Relaxed structures from a DFT study of Zr on Al's site at the antiphase boundary on (110) in NiAl (Pm-3m)

They can include metastable forms and reference structures, such as a clean host or a free molecule. Learned potentials proposed many of the starting structures, and made any amorphous part.

A guest at one site (Al71Ni72Zr), relaxed in r2SCAN:
144
Lattice="0 8.1003 0 -8.5917 0 0 -1.4319 -2.842 24.3886" pbc="T T T"
Al -7.165 0.415 0.948
Al -4.301 0.416 0.949
Al -1.436 0.416 0.948
Ni -8.595 2.442 0.948
Ni -5.734 2.438 0.948
Ni -2.868 2.442 0.946
Al -7.164 4.466 0.949
Al -4.302 4.465 0.949
Al -1.436 4.467 0.949
Ni -8.595 6.491 0.948
Ni -5.733 6.49 0.948
Ni -2.869 6.492 0.956
Ni -8.595 0.416 2.97
Ni -5.734 0.416 2.972
Ni -2.868 0.415 2.967
Al -7.164 2.443 2.965
Al -4.302 2.442 2.963
Al -1.435 2.442 2.963
Ni -8.595 4.469 2.97
Ni -5.734 4.469 2.971
Ni -2.869 4.466 2.964
Al -7.164 6.493 2.968
Al -4.303 6.493 2.969
Al -1.435 6.493 2.969
Al -7.165 0.42 4.994
Al -4.299 0.424 4.989
Al -1.439 0.424 4.989
Ni -8.594 2.448 4.981
Ni -5.736 2.449 4.981
Ni -2.869 2.448 4.969
Al -7.165 4.477 4.992
Al -4.3 4.473 4.984
Al -1.438 4.473 4.984
Ni -8.598 6.498 4.988
Ni -5.732 6.499 4.988
Ni -2.869 6.498 4.987
Ni -8.604 0.425 7.011
Ni -5.726 0.426 7.01
Ni -2.871 0.43 7.022
Al -7.165 2.45 7.002
Al -4.294 2.452 6.988
Al -1.444 2.451 6.989
Ni -8.604 4.484 7.005
Ni -5.728 4.485 7.004
Ni -2.869 4.488 7.005
Al -7.165 6.503 7.022
Al -4.302 6.503 7.003
Al -1.436 6.504 7.003
Al -7.166 0.387 9.04
Al -4.297 0.42 9.048
Al -1.441 0.421 9.047
Ni -8.605 2.446 8.994
Ni -5.724 2.443 8.993
Ni -2.871 2.439 9.011
Al -7.165 4.493 9.026
Al -4.295 4.456 9.031
Al -1.445 4.456 9.033
Ni -8.636 6.488 9.039
Ni -5.696 6.488 9.038
Ni -2.87 6.487 9.025
Al -4.26 2.428 11.022
Al -1.479 2.429 11.021
Al -7.165 6.504 11.011
Al -4.265 6.484 11.036
Al -1.475 6.485 11.036
Ni -8.671 0.365 11.088
Ni -5.657 0.364 11.087
Ni -2.868 0.391 11.077
Ni -8.651 4.518 11.05
Ni -5.681 4.516 11.051
Ni -2.87 4.461 11.052
Zr -7.165 2.437 11.152
Ni -4.259 -0.404 13.223
Ni -1.477 -0.404 13.224
Ni -7.165 -0.318 13.171
Ni -4.348 3.676 13.168
Ni -1.392 3.677 13.168
Al -8.585 5.724 13.239
Al -5.744 5.724 13.239
Al -2.869 5.655 13.241
Al -8.677 1.605 13.326
Al -5.652 1.604 13.325
Al -2.868 1.649 13.253
Ni -7.166 3.711 13.322
Al -8.598 -0.386 15.224
Al -5.731 -0.387 15.223
Al -2.868 -0.4 15.238
Ni -7.164 1.65 15.25
Al -8.619 3.667 15.248
Al -5.71 3.668 15.248
Al -2.869 3.666 15.198
Ni -7.164 5.704 15.244
Ni -4.304 5.688 15.224
Ni -1.434 5.686 15.224
Ni -4.271 1.633 15.27
Ni -1.467 1.632 15.27
Ni -7.164 -0.429 17.241
Ni -4.299 -0.423 17.258
Ni -1.437 -0.424 17.257
Al -8.599 1.609 17.266
Al -5.73 1.609 17.266
Al -2.868 1.612 17.283
Ni -7.164 3.625 17.256
Ni -4.29 3.634 17.254
Ni -1.446 3.634 17.254
Al -8.598 5.661 17.259
Al -5.73 5.661 17.259
Al -2.868 5.66 17.253
Al -8.593 -0.409 19.274
Al -5.736 -0.409 19.273
Al -2.868 -0.409 19.278
Ni -7.164 1.616 19.278
Ni -4.301 1.617 19.294
Ni -1.436 1.618 19.295
Al -8.598 3.641 19.274
Al -5.73 3.641 19.275
Al -2.868 3.645 19.28
Ni -7.164 5.662 19.28
Ni -4.302 5.67 19.276
Ni -1.435 5.67 19.276
Al -8.597 -2.425 21.296
Al -5.732 -2.425 21.296
Al -2.869 -2.426 21.296
Ni -7.164 -0.396 21.295
Ni -4.302 -0.398 21.295
Ni -1.435 -0.398 21.298
Al -8.593 1.626 21.3
Al -5.735 1.625 21.3
Al -2.869 1.625 21.304
Ni -7.164 3.657 21.298
Ni -4.301 3.651 21.298
Ni -1.436 3.652 21.298
Ni -7.164 -2.427 23.314
Ni -4.301 -2.426 23.314
Ni -1.437 -2.428 23.313
Al -8.595 -0.402 23.317
Al -5.734 -0.401 23.317
Al -2.868 -0.402 23.316
Ni -7.165 1.625 23.317
Ni -4.301 1.623 23.319
Ni -1.436 1.622 23.318
Al -8.596 3.649 23.317
Al -5.732 3.649 23.318
Al -2.869 3.649 23.319

A guest at one site (Al71Ni72Zr), relaxed in r2SCAN:
144
Lattice="0 8.1003 0 -8.5917 0 0 -1.4319 -2.842 24.3886" pbc="T T T"
Al -7.164 0.418 0.94
Al -4.302 0.418 0.936
Al -1.435 0.419 0.936
Ni -8.593 2.445 0.946
Ni -5.736 2.444 0.947
Ni -2.869 2.444 0.942
Al -7.165 4.469 0.945
Al -4.302 4.469 0.945
Al -1.436 4.469 0.945
Ni -8.594 6.493 0.947
Ni -5.736 6.493 0.948
Ni -2.868 6.495 0.941
Ni -2.869 0.416 2.947
Ni -8.593 0.416 2.961
Ni -5.736 0.417 2.961
Al -7.165 2.447 2.968
Al -4.299 2.443 2.956
Al -1.438 2.443 2.955
Ni -8.598 4.467 2.969
Ni -5.732 4.467 2.969
Ni -2.869 4.466 2.973
Al -7.165 6.489 2.969
Al -4.299 6.493 2.957
Al -1.439 6.492 2.957
Al -7.165 0.424 4.988
Al -4.288 0.423 4.962
Al -1.45 0.422 4.963
Ni -8.613 2.45 4.971
Ni -5.718 2.451 4.97
Ni -2.868 2.455 4.977
Al -7.165 4.473 5
Al -4.305 4.473 4.99
Al -1.434 4.474 4.99
Ni -8.612 6.496 4.974
Ni -5.718 6.496 4.973
Ni -2.87 6.489 4.98
Ni -8.636 0.436 6.964
Ni -5.694 0.435 6.964
Ni -2.871 0.434 6.988
Al -4.294 2.448 7.012
Al -1.445 2.448 7.012
Al -7.165 2.487 6.981
Ni -8.631 4.484 7.029
Ni -5.701 4.483 7.029
Ni -2.869 4.487 7.012
Al -7.165 6.466 6.981
Al -4.296 6.509 7.015
Al -1.442 6.51 7.015
Zr -7.165 0.412 9.071
Al -4.251 0.403 9.061
Al -1.488 0.404 9.059
Ni -2.87 2.447 9.053
Ni -8.646 2.494 9.052
Ni -5.686 2.494 9.051
Al -7.166 4.454 9.064
Al -4.267 4.457 9.063
Al -1.471 4.457 9.064
Ni -8.637 6.421 9.059
Ni -5.693 6.42 9.058
Ni -2.868 6.463 9.054
Ni -8.637 0.384 11.149
Ni -5.692 0.384 11.147
Ni -2.868 0.392 11.105
Al -4.292 2.417 11.051
Al -1.448 2.417 11.051
Al -7.165 2.48 11.082
Ni -8.641 4.447 11.083
Ni -5.689 4.447 11.081
Ni -2.87 4.446 11.098
Al -7.165 6.416 11.077
Al -4.289 6.482 11.053
Al -1.449 6.482 11.054
Ni -7.162 -0.375 13.203
Ni -4.291 -0.385 13.238
Ni -1.448 -0.384 13.238
Ni -7.165 3.694 13.211
Ni -4.3 3.667 13.212
Ni -1.44 3.666 13.213
Al -8.6 1.647 13.268
Al -5.728 1.647 13.267
Al -2.868 1.637 13.255
Al -8.61 5.696 13.253
Al -5.718 5.695 13.252
Al -2.868 5.688 13.255
Al -8.594 -0.387 15.22
Al -5.734 -0.387 15.221
Al -2.868 -0.385 15.233
Ni -7.164 1.637 15.243
Ni -4.299 1.642 15.241
Ni -1.438 1.641 15.241
Al -8.597 3.665 15.22
Al -5.733 3.665 15.22
Al -2.868 3.663 15.22
Ni -7.164 5.684 15.226
Ni -4.298 5.689 15.241
Ni -1.439 5.689 15.241
Ni -7.164 -0.416 17.241
Ni -4.3 -0.413 17.247
Ni -1.434 -0.412 17.249
Ni -7.164 3.635 17.244
Ni -4.302 3.639 17.24
Ni -1.434 3.639 17.241
Al -8.596 1.618 17.258
Al -5.732 1.618 17.259
Al -2.868 1.62 17.261
Al -8.595 5.668 17.254
Al -5.734 5.667 17.255
Al -2.868 5.668 17.259
Al -8.594 -0.402 19.269
Al -5.733 -0.402 19.269
Al -2.869 -0.402 19.27
Ni -7.164 1.625 19.281
Ni -4.301 1.622 19.28
Ni -1.435 1.622 19.279
Al -8.596 3.648 19.268
Al -5.731 3.648 19.268
Al -2.869 3.647 19.266
Ni -7.164 5.674 19.274
Ni -4.301 5.673 19.276
Ni -1.436 5.673 19.277
Al -8.596 -2.422 21.29
Al -5.734 -2.422 21.29
Al -2.868 -2.422 21.29
Ni -7.165 -0.393 21.291
Ni -4.301 -0.397 21.293
Ni -1.436 -0.396 21.291
Al -8.596 1.629 21.294
Al -5.732 1.629 21.294
Al -2.869 1.628 21.294
Ni -7.164 3.655 21.29
Ni -4.3 3.655 21.292
Ni -1.438 3.654 21.29
Ni -7.167 -2.424 23.306
Ni -4.3 -2.422 23.301
Ni -1.434 -2.422 23.306
Al -8.596 -0.397 23.312
Al -5.734 -0.398 23.313
Al -2.867 -0.397 23.313
Ni -7.164 1.626 23.309
Ni -4.3 1.627 23.315
Ni -1.436 1.627 23.308
Al -8.596 3.652 23.311
Al -5.734 3.653 23.313
Al -2.867 3.653 23.313

A guest at one site (Al71Ni72Zr), relaxed in r2SCAN:
144
Lattice="0 8.1003 0 -8.5917 0 0 -1.4319 -2.842 24.3886" pbc="T T T"
Al -7.165 0.414 0.943
Al -4.297 0.419 0.93
Al -1.441 0.418 0.93
Ni -8.594 2.443 0.936
Ni -5.736 2.444 0.936
Ni -2.868 2.444 0.918
Al -7.165 4.473 0.942
Al -4.298 4.47 0.93
Al -1.44 4.469 0.93
Ni -8.599 6.493 0.942
Ni -5.73 6.495 0.943
Ni -2.869 6.494 0.949
Ni -8.615 0.414 2.95
Al -4.285 2.443 2.929
Al -1.453 2.443 2.93
Ni -8.614 4.468 2.948
Ni -5.717 4.469 2.948
Ni -5.715 0.414 2.95
Ni -2.871 0.408 2.964
Al -7.165 2.443 2.957
Ni -2.869 4.477 2.963
Al -7.166 6.494 2.968
Al -4.305 6.493 2.961
Al -1.433 6.493 2.96
Ni -8.639 2.448 4.921
Ni -5.692 2.447 4.921
Al -7.166 0.385 4.956
Al -4.296 0.429 4.997
Al -1.444 0.43 4.997
Ni -2.872 2.448 4.951
Al -7.166 4.515 4.954
Al -4.297 4.467 4.996
Al -1.443 4.467 4.997
Ni -8.631 6.501 4.992
Ni -5.702 6.5 4.992
Ni -2.869 6.497 4.977
Ni -8.646 0.376 7.042
Ni -5.686 0.375 7.041
Ni -2.87 0.413 7.041
Zr -7.167 2.452 7.014
Al -4.25 2.453 7.025
Al -1.49 2.453 7.023
Ni -8.641 4.543 7.038
Ni -5.694 4.543 7.036
Ni -2.871 4.504 7.038
Al -7.166 6.505 7.028
Al -4.271 6.503 7.026
Al -1.469 6.504 7.027
Al -7.165 0.375 9.112
Al -4.295 0.409 9.081
Al -1.443 0.409 9.083
Ni -8.637 2.427 9.114
Ni -5.695 2.425 9.113
Ni -2.868 2.429 9.093
Al -4.297 4.448 9.077
Al -1.442 4.449 9.077
Al -7.165 4.491 9.115
Ni -8.627 6.481 9.064
Ni -5.703 6.481 9.064
Ni -2.87 6.479 9.077
Al -7.165 6.477 11.047
Ni -8.612 0.392 11.106
Ni -5.715 0.392 11.104
Ni -2.87 0.392 11.096
Al -7.165 2.424 11.055
Al -4.289 2.428 11.082
Al -1.45 2.427 11.083
Ni -8.614 4.447 11.101
Ni -5.714 4.447 11.101
Ni -2.868 4.454 11.091
Al -4.303 6.477 11.061
Al -1.436 6.478 11.061
Ni -7.164 -0.379 13.21
Ni -4.301 -0.382 13.222
Ni -1.436 -0.381 13.221
Ni -7.163 3.67 13.21
Ni -4.298 3.672 13.224
Ni -1.439 3.672 13.224
Al -8.594 5.691 13.246
Al -5.733 5.691 13.246
Al -8.596 1.641 13.253
Al -5.731 1.64 13.252
Al -2.868 1.634 13.26
Al -2.867 5.69 13.251
Al -8.594 -0.386 15.216
Al -5.734 -0.386 15.216
Al -2.867 -0.387 15.22
Ni -7.163 1.64 15.232
Ni -4.3 1.639 15.236
Ni -1.435 1.64 15.237
Al -8.594 3.665 15.216
Al -5.733 3.665 15.217
Al -2.868 3.666 15.222
Ni -7.163 5.69 15.231
Ni -4.303 5.691 15.229
Ni -1.433 5.691 15.23
Ni -7.162 -0.412 17.238
Ni -4.3 -0.414 17.237
Ni -1.435 -0.414 17.239
Ni -7.163 3.639 17.239
Ni -4.3 3.637 17.239
Ni -1.434 3.636 17.239
Al -8.594 1.618 17.252
Al -5.732 1.618 17.253
Al -2.869 1.618 17.255
Al -8.596 5.669 17.251
Al -5.731 5.668 17.251
Al -2.868 5.668 17.25
Al -8.595 -0.403 19.262
Al -5.733 -0.403 19.262
Al -2.867 -0.403 19.261
Ni -7.164 1.623 19.272
Ni -4.3 1.621 19.276
Ni -1.435 1.622 19.272
Al -8.596 3.647 19.263
Al -5.731 3.647 19.264
Al -2.869 3.647 19.263
Ni -7.164 5.672 19.27
Ni -4.3 5.672 19.273
Ni -1.437 5.672 19.271
Al -8.596 -2.422 21.286
Al -5.735 -2.422 21.287
Al -2.866 -2.422 21.287
Ni -7.167 -0.396 21.282
Ni -4.3 -0.394 21.277
Ni -1.434 -0.394 21.282
Al -8.596 1.629 21.287
Al -5.734 1.628 21.287
Al -2.867 1.629 21.287
Ni -7.165 3.655 21.283
Ni -4.3 3.656 21.291
Ni -1.436 3.656 21.283
Ni -7.167 -2.424 23.306
Ni -4.3 -2.423 23.297
Ni -1.433 -2.423 23.305
Al -8.596 -0.397 23.303
Al -5.735 -0.398 23.299
Al -2.867 -0.398 23.299
Ni -7.167 1.628 23.306
Ni -4.3 1.627 23.298
Ni -1.434 1.629 23.305
Al -8.596 3.653 23.307
Al -5.733 3.653 23.308
Al -2.868 3.653 23.308

A guest at one site (Al71Ni72Zr), relaxed in r2SCAN:
144
Lattice="0 8.1003 0 -8.5917 0 0 -1.4319 -2.842 24.3886" pbc="T T T"
Al -7.165 0.381 0.906
Al -4.295 0.424 0.941
Al -1.442 0.425 0.942
Ni -8.636 2.444 0.883
Ni -5.693 2.442 0.883
Ni -2.87 2.443 0.91
Al -7.164 4.505 0.906
Al -4.295 4.462 0.94
Al -1.443 4.462 0.941
Ni -8.629 6.493 0.947
Ni -5.701 6.493 0.947
Ni -2.869 6.494 0.934
Ni -8.642 0.357 2.983
Ni -5.687 0.357 2.98
Ni -2.869 0.396 2.981
Zr -7.165 2.442 2.982
Al -4.248 2.442 2.978
Al -1.489 2.443 2.977
Ni -8.643 4.525 2.981
Ni -5.687 4.525 2.98
Ni -2.869 4.486 2.98
Al -7.164 6.493 2.979
Al -4.27 6.492 2.978
Al -1.467 6.493 2.978
Al -4.295 0.429 5.021
Al -1.443 0.43 5.022
Ni -2.868 2.449 5.044
Al -4.295 4.467 5.021
Al -1.444 4.468 5.021
Ni -8.629 6.498 5.009
Ni -5.7 6.497 5.008
Ni -2.869 6.498 5.021
Al -7.164 0.385 5.057
Ni -8.64 2.45 5.074
Ni -5.691 2.449 5.074
Al -7.165 4.51 5.056
Al -7.165 2.453 7.045
Al -7.165 6.501 7.036
Al -4.305 6.503 7.044
Al -1.434 6.504 7.043
Ni -8.612 0.431 7.069
Ni -5.719 0.431 7.068
Ni -2.87 0.425 7.057
Al -4.285 2.452 7.071
Al -1.453 2.452 7.071
Ni -8.615 4.486 7.068
Ni -5.717 4.487 7.068
Ni -2.868 4.493 7.057
Al -7.165 0.401 9.077
Al -4.3 0.405 9.089
Al -1.439 0.405 9.088
Ni -8.596 2.43 9.069
Ni -5.735 2.431 9.069
Ni -2.87 2.429 9.086
Al -7.165 4.459 9.076
Al -4.298 4.456 9.089
Al -1.441 4.455 9.088
Ni -8.6 6.48 9.065
Ni -5.731 6.48 9.065
Ni -2.869 6.481 9.061
Al -7.165 6.478 11.046
Al -4.301 6.478 11.048
Al -1.438 6.478 11.048
Ni -8.592 0.397 11.084
Ni -5.739 0.396 11.084
Ni -2.868 0.397 11.087
Al -7.165 2.429 11.05
Al -4.305 2.427 11.054
Al -1.434 2.428 11.054
Ni -8.595 4.449 11.081
Ni -5.735 4.448 11.083
Ni -2.869 4.444 11.09
Ni -7.165 -0.378 13.202
Ni -4.3 -0.375 13.2
Ni -1.438 -0.376 13.202
Al -8.595 1.641 13.239
Al -5.733 1.642 13.24
Al -2.869 1.644 13.24
Ni -7.164 3.674 13.203
Ni -4.302 3.674 13.204
Ni -1.435 3.674 13.203
Al -8.596 5.692 13.237
Al -5.731 5.693 13.237
Al -2.869 5.692 13.238
Al -8.596 -0.386 15.203
Al -5.734 -0.386 15.203
Al -2.867 -0.385 15.203
Ni -7.165 1.64 15.219
Ni -4.3 1.638 15.222
Ni -1.436 1.639 15.22
Al -8.596 3.665 15.205
Al -5.732 3.665 15.206
Al -2.869 3.664 15.206
Ni -7.164 5.69 15.217
Ni -4.3 5.69 15.221
Ni -1.436 5.689 15.218
Ni -7.166 -0.415 17.223
Ni -4.299 -0.413 17.219
Ni -1.433 -0.413 17.223
Al -8.596 1.618 17.24
Al -5.734 1.617 17.24
Al -2.867 1.618 17.24
Ni -7.164 3.636 17.225
Ni -4.3 3.637 17.232
Ni -1.434 3.637 17.225
Al -8.596 5.667 17.239
Al -5.734 5.668 17.24
Al -2.867 5.668 17.24
Al -8.596 -0.403 19.249
Al -5.734 -0.404 19.245
Al -2.866 -0.403 19.245
Ni -7.167 1.624 19.263
Ni -4.301 1.622 19.255
Ni -1.433 1.623 19.262
Al -8.596 3.647 19.253
Al -5.733 3.647 19.253
Al -2.867 3.647 19.253
Ni -7.167 5.671 19.263
Ni -4.3 5.672 19.255
Ni -1.433 5.671 19.261
Al -8.597 -2.426 21.281
Al -5.73 -2.423 21.269
Al -2.871 -2.423 21.269
Ni -7.168 -0.395 21.271
Ni -4.3 -0.396 21.255
Ni -1.434 -0.396 21.271
Al -8.596 1.631 21.282
Al -5.73 1.628 21.27
Al -2.871 1.628 21.269
Ni -7.162 3.655 21.278
Ni -4.3 3.654 21.282
Ni -1.438 3.654 21.278
Ni -7.148 -2.428 23.285
Ni -4.301 -2.433 23.296
Ni -1.453 -2.427 23.285
Al -8.596 -0.399 23.297
Al -5.718 -0.398 23.271
Al -2.883 -0.399 23.271
Ni -7.15 1.629 23.285
Ni -4.3 1.635 23.296
Ni -1.452 1.629 23.286
Al -8.597 3.652 23.307
Al -5.736 3.651 23.299
Al -2.865 3.652 23.299

A guest at one site (Al71Ni72Zr), relaxed in r2SCAN:
144
Lattice="0 8.1003 0 -8.5917 0 0 -1.4319 -2.842 24.3886" pbc="T T T"
Zr -7.164 0.421 0.953
Al -4.248 0.419 0.954
Al -1.489 0.42 0.953
Ni -8.643 2.505 0.957
Ni -5.687 2.505 0.955
Ni -2.869 2.466 0.957
Al -7.165 4.469 0.954
Al -4.27 4.47 0.953
Al -1.468 4.47 0.954
Ni -8.641 6.435 0.958
Ni -5.688 6.435 0.956
Ni -2.868 6.474 0.957
Ni -2.868 0.416 3.025
Al -4.295 2.435 2.991
Al -1.443 2.436 2.991
Al -7.164 2.481 3.028
Ni -8.629 4.466 2.99
Ni -5.7 4.466 2.989
Ni -2.869 4.466 3.002
Al -7.165 6.456 3.027
Al -4.295 6.499 2.991
Al -1.442 6.5 2.991
Ni -8.636 0.416 3.053
Ni -5.693 0.415 3.052
Al -7.165 0.424 5.028
Ni -8.613 2.453 5.03
Ni -5.717 2.453 5.03
Ni -2.868 2.456 5.017
Al -7.165 4.474 5.018
Al -4.304 4.473 5.027
Al -1.435 4.474 5.027
Ni -8.612 6.496 5.03
Ni -5.717 6.496 5.029
Ni -2.87 6.489 5.015
Al -4.287 0.424 5.054
Al -1.452 0.423 5.054
Al -7.165 2.457 7.036
Al -4.298 2.453 7.048
Al -1.441 2.453 7.048
Ni -2.87 4.484 7.047
Al -7.165 6.499 7.036
Al -4.298 6.502 7.047
Al -1.441 6.502 7.047
Ni -8.595 0.434 7.058
Ni -5.736 0.434 7.058
Ni -2.87 0.434 7.074
Ni -8.601 4.483 7.051
Ni -5.731 4.484 7.051
Al -7.165 0.404 9.079
Al -4.303 0.404 9.083
Al -1.436 0.405 9.083
Ni -8.595 2.429 9.06
Ni -5.735 2.43 9.062
Ni -2.871 2.429 9.068
Al -7.165 4.454 9.075
Al -4.302 4.454 9.075
Al -1.437 4.454 9.075
Ni -8.595 6.478 9.06
Ni -5.735 6.479 9.06
Ni -2.869 6.48 9.065
Al -7.166 2.427 11.043
Al -4.302 2.427 11.045
Al -1.437 2.426 11.043
Al -7.165 6.475 11.043
Al -4.302 6.476 11.043
Al -1.436 6.477 11.042
Ni -8.594 0.395 11.081
Ni -5.734 0.394 11.082
Ni -2.87 0.394 11.086
Ni -8.597 4.445 11.079
Ni -5.734 4.445 11.08
Ni -2.868 4.446 11.074
Ni -7.166 -0.378 13.197
Ni -4.301 -0.381 13.2
Ni -1.436 -0.379 13.197
Al -8.596 1.641 13.233
Al -5.732 1.64 13.234
Al -2.869 1.64 13.234
Ni -7.164 3.672 13.196
Ni -4.3 3.672 13.199
Ni -1.439 3.671 13.196
Al -8.596 5.691 13.231
Al -5.734 5.691 13.232
Al -2.867 5.691 13.23
Al -8.596 -0.385 15.199
Al -5.735 -0.387 15.2
Al -2.866 -0.386 15.2
Ni -7.165 1.639 15.213
Ni -4.3 1.639 15.219
Ni -1.435 1.639 15.213
Al -8.596 3.663 15.198
Al -5.734 3.664 15.2
Al -2.866 3.664 15.2
Ni -7.167 5.689 15.211
Ni -4.3 5.69 15.207
Ni -1.434 5.69 15.211
Ni -7.166 -0.413 17.224
Ni -4.299 -0.415 17.215
Ni -1.433 -0.413 17.222
Al -8.596 1.617 17.236
Al -5.733 1.617 17.236
Al -2.868 1.618 17.236
Ni -7.166 3.635 17.224
Ni -4.299 3.637 17.215
Ni -1.433 3.635 17.222
Al -8.596 5.667 17.232
Al -5.734 5.667 17.227
Al -2.866 5.668 17.228
Al -5.729 -0.402 19.24
Al -2.871 -0.402 19.24
Al -5.729 3.647 19.24
Al -2.871 3.647 19.24
Ni -4.3 5.672 19.236
Al -8.596 -0.399 19.252
Ni -7.162 1.623 19.258
Ni -4.3 1.623 19.264
Ni -1.438 1.622 19.258
Al -8.596 3.644 19.252
Ni -7.167 5.673 19.252
Ni -1.434 5.672 19.252
Al -5.718 -2.421 21.246
Al -2.883 -2.422 21.246
Al -8.596 -2.421 21.271
Ni -7.149 -0.392 21.26
Ni -4.3 -0.386 21.273
Ni -1.453 -0.392 21.261
Al -8.597 1.629 21.282
Al -5.736 1.629 21.273
Al -2.865 1.629 21.273
Ni -4.301 3.647 21.272
Ni -7.148 3.652 21.261
Ni -1.453 3.652 21.261
Ni -7.126 -2.422 23.241
Ni -1.475 -2.422 23.241
Ni -4.301 -2.422 23.268
Al -8.597 -0.359 23.268
Al -5.727 -0.404 23.305
Al -2.874 -0.404 23.306
Ni -7.131 1.628 23.306
Ni -4.3 1.628 23.291
Ni -1.47 1.629 23.306
Al -8.597 3.616 23.268
Al -5.727 3.66 23.305
Al -2.874 3.661 23.305
